Relaxed structures: C2/m Ni3Sn4(001) on Fm-3m TiN(100)

3 cells of Ni3Sn4(001) on 8 of TiN(100), with [130] along [001]; the film is strained by −1.2% and −1.4% in the plane and +1.3% along its normal. The learned potential PET-MAD placed the film on the substrate, for up to three pairs of terminations. DFT then relaxed up to 6 Å on each side of the interface, with the rest of the substrate held and the rest of the film rigid, and the same atoms of each slab alone.

The interface (48 N, 27 Ni, 36 Sn and 48 Ti atoms), relaxed in r2SCAN+rVV10:
159
Lattice="5.9858 5.9858 0 -5.9858 5.9858 0 0 0 40.32" pbc="T T F"
N -2.991 2.993 6.986
N 0.001 2.993 6.986
N -5.984 5.985 6.986
N -2.992 5.985 6.986
N 0.001 5.985 6.986
N 2.994 5.985 6.986
N -2.992 8.978 6.986
N 0.001 8.978 6.986
Ti -1.496 4.487 7.169
Ti 1.496 4.487 7.169
Ti -4.489 7.48 7.169
Ti -1.496 7.48 7.169
Ti 1.496 7.48 7.169
Ti 4.489 7.48 7.169
Ti -1.496 10.473 7.169
Ti 1.496 10.473 7.169
N -1.497 4.488 9.15
N 1.496 4.488 9.15
N -4.49 7.481 9.15
N -1.497 7.481 9.15
N 1.496 7.481 9.15
N 4.489 7.481 9.15
N -1.497 10.473 9.15
N 1.496 10.473 9.15
Ti -0.002 2.991 9.17
Ti 2.991 2.991 9.17
Ti -2.995 5.984 9.17
Ti -0.002 5.984 9.17
Ti 2.991 5.984 9.17
Ti 5.984 5.984 9.17
Ti -0.002 8.977 9.17
Ti 2.991 8.977 9.17
Ti 1.494 1.496 11.25
Ti -1.499 4.489 11.25
Ti 1.494 4.489 11.25
Ti 4.487 4.489 11.25
Ti -1.499 7.482 11.25
Ti 1.494 7.482 11.25
Ti 4.487 7.482 11.25
Ti 1.494 10.475 11.25
N -0.001 2.992 11.279
N 2.992 2.992 11.279
N -2.993 5.984 11.279
N -0.001 5.984 11.279
N 2.992 5.984 11.279
N 5.985 5.984 11.279
N -0.001 8.977 11.279
N 2.992 8.977 11.279
N 1.493 1.494 13.36
Ti 0.001 2.992 13.406
Ti 2.987 2.992 13.39
N -1.497 4.49 13.379
N 1.493 4.49 13.36
N 4.487 4.491 13.354
Ti -3 5.979 13.403
Ti 0.003 5.989 13.402
Ti 2.985 5.992 13.403
N -1.499 7.48 13.354
N 1.495 7.482 13.36
N 4.489 7.48 13.379
Ti 0.008 8.979 13.391
Ti 2.989 8.978 13.411
N 1.495 10.474 13.36
Ti 0.002 11.967 13.401
Ti -1.495 1.505 15.507
Ti 1.493 1.508 15.488
N -0.002 2.993 15.532
N 2.988 2.993 15.546
Ti -4.484 4.485 15.496
Ti -1.495 4.48 15.507
Ti 1.493 4.478 15.488
Ti 4.474 4.48 15.486
N -2.994 5.986 15.533
N -0.007 5.992 15.516
N 2.992 5.985 15.532
N 5.979 5.98 15.516
Ti -1.513 7.491 15.486
Ti 1.502 7.486 15.496
N -0.007 8.978 15.539
N -2.993 2.993 15.553
N 4.474 4.492 17.537
N -1.512 7.48 17.536
Ti 0.02 2.993 17.599
N -4.47 4.477 17.589
N 1.484 4.504 17.592
Ti -3.009 6.018 17.584
Ti 0.002 6.012 17.558
Ti 2.977 5.952 17.584
N -4.502 7.467 17.592
N 1.516 7.494 17.589
Ti -0.033 8.978 17.61
Ti 2.956 8.978 17.624
Ti 0.002 11.946 17.558
N -1.495 4.502 17.677
N 4.49 7.469 17.676
Ti -2.974 8.978 17.665
Ni -1.533 4.835 19.616
Ni 4.453 7.141 19.615
Ni -1.504 8.982 20.182
Sn 0.341 2.996 20.34
Sn 0.073 6.933 20.253
Sn 0.075 11.032 20.254
Sn 2.934 5.038 20.561
Sn -3.052 6.939 20.56
Sn 2.895 8.981 20.649
Ni 0.624 8.982 21.663
Ni 0.713 0.978 21.77
Ni 0.712 5.014 21.768
Sn -1.668 4.98 22.503
Sn 4.318 6.996 22.503
Sn -1.689 8.981 22.674
Sn 1.1 2.997 23.291
Sn -4.882 4.959 23.259
Ni 2.822 5.022 23.341
Ni -3.163 6.954 23.341
Sn 1.104 7.019 23.258
Ni 2.824 8.981 23.317
Ni -2.824 4.985 25.019
Ni 3.161 6.98 25.019
Ni -2.824 8.976 25.019
Sn -1.114 2.992 25.132
Sn 4.872 4.987 25.132
Sn -1.114 6.982 25.132
Sn 1.635 4.991 25.774
Sn -4.351 6.986 25.774
Sn 1.635 8.982 25.774
Ni -0.673 1.013 26.725
Ni -0.673 5.003 26.725
Ni -0.673 8.994 26.725
Sn 3.007 3.025 27.68
Sn -2.978 5.021 27.68
Sn 3.007 7.016 27.68
Sn -0.224 3.029 28.318
Sn -0.224 7.02 28.318
Sn -0.224 11.01 28.318
Ni 1.483 5.027 28.435
Ni -4.503 7.022 28.435
Ni 1.483 9.018 28.435
Ni 1.858 3.03 30.088
Ni -4.128 5.025 30.088
Ni 1.858 7.02 30.088
Sn -2.45 3.028 30.247
Sn 3.535 5.024 30.247
Sn -2.45 7.019 30.247
Sn 0.318 1.034 30.789
Sn 0.318 5.025 30.789
Sn 0.318 9.015 30.789
Ni -2.027 5.023 31.803
Ni 3.958 7.018 31.803
Ni -2.027 9.014 31.803
Sn 1.685 3.029 32.878
Sn -4.301 5.024 32.878
Sn 1.685 7.019 32.878
Ni 0.102 1.033 33.248
Ni 0.102 5.024 33.248
Ni 0.102 9.014 33.248
Sn -1.5 3.031 33.365
Sn 4.486 5.026 33.365
Sn -1.5 7.021 33.365

The strained slab of C2/m Ni3Sn4(001) alone (27 Ni and 36 Sn atoms), relaxed in r2SCAN+rVV10:
63
Lattice="5.9858 5.9858 0 -5.9858 5.9858 0 0 0 26.88" pbc="T T F"
Sn 0.176 2.998 6.813
Sn 0.177 6.989 6.813
Sn 0.177 10.979 6.813
Ni -1.426 4.993 6.926
Ni 4.56 6.988 6.926
Ni -1.426 8.983 6.926
Sn -2.998 2.998 7.321
Sn 2.987 4.993 7.321
Sn -2.998 6.988 7.321
Ni 0.692 1.003 8.372
Ni 0.692 4.994 8.372
Ni 0.692 8.984 8.372
Sn -1.655 4.993 9.381
Sn 4.331 6.988 9.381
Sn -1.655 8.984 9.381
Sn 1.092 2.998 9.917
Sn -4.893 4.994 9.918
Sn 1.092 6.989 9.917
Ni 2.77 4.993 10.074
Ni -3.216 6.988 10.074
Ni 2.77 8.983 10.074
Ni -2.832 4.989 11.735
Ni 3.154 6.984 11.735
Ni -2.832 8.979 11.735
Sn -1.121 2.995 11.848
Sn 4.864 4.991 11.848
Sn -1.122 6.986 11.848
Sn 1.627 4.995 12.491
Sn -4.358 6.99 12.491
Sn 1.627 8.985 12.491
Ni -0.68 1.016 13.441
Ni -0.68 5.007 13.441
Ni -0.68 8.997 13.441
Sn 3 3.029 14.396
Sn -2.986 5.024 14.396
Sn 3 7.019 14.396
Sn -0.232 3.033 15.034
Sn -0.232 7.023 15.034
Sn -0.232 11.014 15.034
Ni 1.475 5.031 15.151
Ni -4.511 7.026 15.151
Ni 1.475 9.021 15.151
Ni 1.85 3.034 16.805
Ni -4.135 5.029 16.805
Ni 1.85 7.024 16.805
Sn -2.458 3.032 16.963
Sn 3.528 5.027 16.963
Sn -2.458 7.023 16.963
Sn 0.31 1.038 17.505
Sn 0.31 5.029 17.505
Sn 0.31 9.019 17.505
Ni -2.035 5.027 18.519
Ni 3.951 7.022 18.519
Ni -2.035 9.017 18.519
Sn 1.677 3.032 19.594
Sn -4.309 5.028 19.594
Sn 1.677 7.023 19.594
Ni 0.094 1.037 19.964
Ni 0.094 5.027 19.964
Ni 0.094 9.018 19.964
Sn -1.508 3.034 20.081
Sn 4.478 5.03 20.081
Sn -1.508 7.025 20.081
